Relaxed crystal structures

Li8RhO6 (R-3), relaxed in r2SCAN:
{"group": "R-3", "cell": {"a": 5.38, "c": 14.885}, "sites": [["Li", "6c", 0, 0, 0.3408], ["Li", "18f", 0.0173, 0.3177, 0.2161], ["Rh", "3a", 0, 0, 0], ["O", "18f", 0.0105, 0.3149, 0.0794]]}

Li8PdO6 (R-3), relaxed in r2SCAN:
{"group": "R-3", "cell": {"a": 5.389, "c": 14.884}, "sites": [["Li", "6c", 0, 0, 0.342], ["Li", "18f", 0.0161, 0.3155, 0.2164], ["Pd", "3a", 0, 0, 0], ["O", "18f", 0.0124, 0.3157, 0.0797]]}
